Relaxed crystal structures

KTaOBr4 (C2), relaxed in HSE06+D3:
{"group": "C2", "cell": {"a": 13.071, "b": 3.895, "c": 7.519, "beta": 107.29}, "sites": [["K", "2a", 0, 0, 0], ["Ta", "2b", 0, 0.5397, 0.5], ["O", "2b", 0, 0.0058, 0.5], ["Br", "4c", 0.1416, 0.4971, 0.3335], ["Br", "4c", 0.1459, 0.4977, 0.8102]]}

TaO2Br (Cmcm), relaxed in HSE06+D3:
{"group": "Cmcm", "cell": {"a": 3.798, "b": 19.068, "c": 3.684}, "sites": [["Ta", "4c", 0, 0.0742, 0.25], ["O", "4c", 0.5, 0.0844, 0.25], ["O", "4c", 0, 0.0333, 0.75], ["Br", "4c", 0, 0.1807, 0.75]]}

K2O (Fm-3m), relaxed in HSE06+D3:
{"group": "Fm-3m", "cell": {"a": 6.24}, "sites": [["O", "4a", 0, 0, 0], ["K", "8c", 0.25, 0.25, 0.25]]}

KTaO3 (Pm-3m), relaxed in HSE06+D3:
{"group": "Pm-3m", "cell": {"a": 3.96}, "sites": [["K", "1a", 0, 0, 0], ["Ta", "1b", 0.5, 0.5, 0.5], ["O", "3c", 0, 0.5, 0.5]]}

TaOBr3 (Immm), relaxed in HSE06+D3:
{"group": "Immm", "cell": {"a": 3.79, "b": 10.79, "c": 12.907}, "sites": [["Ta", "4g", 0, 0.1895, 0], ["O", "4h", 0, 0.3307, 0.5], ["Br", "4i", 0, 0, 0.1362], ["Br", "8l", 0, 0.3333, 0.1435]]}

Ta2O5 (C2/m), relaxed in HSE06+D3:
{"group": "C2/m", "cell": {"a": 12.941, "b": 3.817, "c": 3.855, "beta": 90.31}, "sites": [["Ta", "4i", 0.1459, 0, 0.0275], ["O", "2a", 0, 0, 0], ["O", "4i", 0.1488, 0, 0.5079], ["O", "4i", 0.3146, 0, 0.9984]]}

K2O (Pnma), relaxed in HSE06+D3:
{"group": "Pnma", "cell": {"a": 6.672, "b": 4.178, "c": 7.924}, "sites": [["O", "4c", 0.2533, 0.25, 0.1023], ["K", "4c", 0.3554, 0.25, 0.4201], ["K", "4c", 0.0154, 0.75, 0.3329]]}

K2O (P63/mmc), relaxed in HSE06+D3:
{"group": "P6_3/mmc", "cell": {"a": 4.411, "c": 6.339}, "sites": [["K", "2a", 0, 0, 0], ["K", "2d", "1/3", "2/3", 0.75], ["O", "2c", "1/3", "2/3", 0.25]]}

K2O (P-62m), relaxed in HSE06+D3:
{"group": "P-62m", "cell": {"a": 6.825, "c": 4.07}, "sites": [["K", "3f", 0.2603, 0, 0], ["K", "3g", 0.5895, 0, 0.5], ["O", "1b", 0, 0, 0.5], ["O", "2c", "1/3", "2/3", 0]]}

K2O (P-62m), relaxed in r2SCAN:
{"group": "P-62m", "cell": {"a": 6.957, "c": 4.182}, "sites": [["K", "3f", 0.2619, 0, 0], ["K", "3g", 0.5916, 0, 0.5], ["O", "1b", 0, 0, 0.5], ["O", "2c", "1/3", "2/3", 0]]}

KBr3 (R-3m), relaxed in HSE06+D3:
{"group": "R-3m", "cell": {"a": 6.058, "c": 11.828}, "sites": [["K", "3a", 0, 0, 0], ["Br", "3b", 0, 0, 0.5], ["Br", "6c", 0, 0, 0.2869]]}
